Relaxed structures from a DFT study of Cl substituting for Co at the Σ3 (112)[1-10] symmetric tilt grain boundary in fluorite CoSi2

They can include metastable forms and reference structures, such as a clean host or a free molecule. Learned potentials proposed many of the starting structures, and made any amorphous part.

A bicrystal and its third vector (ClCo65Si132), relaxed in r2SCAN:
198
Lattice="11.276 0 0 0 9.2068 -0.0042 0 -0.0111 24.2154" pbc="T T T"
Si 2.816 0.889 -0.003
Si 6.57 0.885 0
Si 10.338 0.885 0
Si 0.939 2.677 0.965
Si 4.693 2.676 0.965
Si 8.454 2.673 0.971
Co 0.938 4.952 1.143
Co 4.694 4.952 1.143
Co 8.454 4.95 1.145
Si 0.94 7.264 1.172
Si 4.693 7.264 1.172
Si 8.454 7.264 1.169
Co 2.816 1.868 2.001
Co 6.57 1.861 2.002
Co 10.338 1.861 2.002
Si 2.816 8.739 2.092
Si 6.573 8.73 2.09
Si 10.335 8.73 2.09
Si 2.816 4.192 2.212
Si 6.573 4.186 2.204
Si 10.335 4.186 2.204
Si 0.941 1.144 3.201
Si 4.691 1.144 3.201
Si 8.454 1.143 3.182
Co 0.938 8.065 3.246
Co 4.694 8.065 3.246
Co 8.454 8.064 3.242
Si 0.941 5.729 3.265
Si 4.691 5.729 3.265
Si 8.454 5.726 3.266
Si 2.816 2.639 4.256
Si 6.567 2.634 4.253
Si 10.341 2.634 4.253
Co 6.57 4.952 4.339
Co 10.338 4.952 4.339
Si 6.574 7.265 4.342
Si 10.334 7.265 4.343
Co 2.816 4.958 4.351
Si 2.816 7.268 4.351
Co 8.454 1.889 5.337
Co 0.947 1.896 5.363
Co 4.685 1.896 5.363
Si 0.939 4.194 5.425
Si 4.693 4.194 5.425
Si 8.454 4.188 5.395
Si 0.938 8.796 5.417
Si 4.694 8.796 5.417
Si 8.454 8.791 5.411
Si 6.571 1.123 6.433
Si 10.337 1.123 6.433
Si 2.816 1.134 6.485
Si 2.816 5.725 6.521
Si 6.563 5.726 6.499
Si 10.346 5.726 6.499
Co 2.816 8.036 6.52
Co 6.576 8.026 6.516
Co 10.332 8.026 6.516
Si 8.454 2.666 7.505
Si 0.95 2.645 7.554
Si 4.682 2.645 7.554
Co 0.938 4.953 7.61
Co 4.695 4.953 7.61
Co 8.454 4.978 7.561
Si 0.939 7.253 7.588
Si 4.694 7.253 7.588
Si 8.454 7.277 7.608
Co 6.577 1.879 8.6
Co 10.331 1.879 8.601
Si 6.591 4.171 8.642
Si 10.318 4.171 8.642
Co 2.816 1.877 8.7
Si 2.816 4.179 8.684
Si 2.816 8.78 8.671
Si 6.572 8.784 8.656
Si 10.336 8.784 8.656
Si 8.454 1.124 9.604
Si 0.924 1.091 9.711
Si 4.708 1.091 9.711
Si 8.454 5.715 9.685
Si 0.899 5.642 9.761
Si 4.733 5.642 9.761
Co 0.91 7.996 9.815
Co 4.723 7.996 9.815
Co 8.454 8.087 9.884
Si 2.816 7.181 10.642
Si 6.579 7.152 10.723
Si 10.329 7.152 10.723
Si 6.609 2.486 10.771
Si 10.3 2.486 10.771
Si 2.816 2.557 10.86
Co 6.692 4.849 10.854
Co 10.216 4.849 10.854
Co 2.816 4.909 10.906
Si 0.865 3.989 11.732
Si 4.767 3.989 11.732
Co 8.454 1.386 11.918
Co 0.883 1.614 12
Co 4.75 1.614 12
Si 8.454 3.764 12.042
Si 1.005 8.431 12.043
Si 4.627 8.432 12.043
Si 8.454 8.255 12.125
Si 6.611 6.512 13.048
Si 10.298 6.512 13.048
Si 2.816 6.812 12.962
Si 2.816 1.455 13.089
Co 6.485 4.213 13.232
Co 10.424 4.213 13.232
Si 6.647 1.904 13.276
Si 10.261 1.904 13.276
Cl 2.816 4.156 13.749
Co 0.926 7.33 14.085
Co 4.706 7.33 14.085
Co 8.454 7.295 14.124
Si 8.454 0.416 14.211
Si 0.87 0.443 14.256
Si 4.762 0.443 14.256
Si 8.454 4.976 14.296
Si 0.709 5.128 14.443
Si 4.923 5.128 14.443
Co 2.816 1.115 15.312
Si 2.816 8.033 15.318
Si 6.587 8.032 15.314
Si 10.321 8.032 15.314
Co 6.605 1.126 15.367
Co 10.303 1.126 15.367
Si 6.589 3.44 15.398
Si 10.319 3.44 15.398
Si 2.816 3.317 15.775
Si 8.454 6.537 16.376
Si 0.938 6.577 16.418
Si 4.694 6.577 16.418
Si 0.888 1.895 16.48
Si 4.745 1.895 16.48
Si 8.454 1.918 16.504
Co 0.913 4.242 16.501
Co 4.719 4.242 16.501
Co 8.454 4.229 16.45
Si 2.816 0.395 17.532
Co 2.816 7.301 17.476
Co 6.581 7.297 17.482
Co 10.327 7.297 17.482
Si 6.588 0.391 17.554
Si 10.32 0.391 17.554
Si 2.816 5.024 17.593
Si 6.601 4.994 17.575
Si 10.307 4.993 17.575
Co 0.936 1.163 18.645
Co 4.697 1.163 18.645
Si 8.454 3.468 18.637
Si 0.934 8.072 18.586
Si 4.698 8.072 18.586
Si 8.454 8.067 18.587
Co 8.454 1.164 18.669
Si 0.928 3.466 18.669
Si 4.704 3.466 18.669
Si 2.816 1.931 19.738
Co 2.816 4.226 19.75
Si 2.816 6.537 19.672
Si 6.576 6.527 19.668
Si 10.332 6.527 19.668
Si 6.575 1.93 19.751
Si 10.334 1.93 19.751
Co 6.582 4.222 19.753
Co 10.327 4.222 19.753
Si 0.937 0.411 20.795
Si 4.695 0.411 20.795
Si 8.454 0.407 20.806
Si 0.933 5.014 20.81
Si 4.699 5.014 20.81
Si 8.454 5.012 20.814
Co 0.937 7.307 20.75
Co 4.695 7.307 20.75
Co 8.454 7.304 20.755
Si 2.816 8.081 21.778
Si 6.575 8.076 21.78
Si 10.333 8.076 21.78
Si 2.816 3.554 21.907
Si 6.576 3.551 21.911
Si 10.332 3.551 21.911
Co 6.573 1.148 21.989
Co 10.335 1.148 21.989
Co 2.816 1.154 21.978
Si 0.938 2.035 22.838
Si 4.694 2.035 22.838
Si 8.454 2.03 22.844
Si 0.938 6.693 22.927
Si 4.695 6.693 22.927
Si 8.454 6.692 22.93
Co 0.938 4.322 23.025
Co 4.694 4.322 23.025
Co 8.454 4.319 23.027
Si 2.816 5.309 24.067
Si 6.575 5.303 24.066
Si 10.334 5.303 24.066
Co 2.816 7.695 24.07
Co 6.572 7.686 24.069
Co 10.336 7.686 24.069
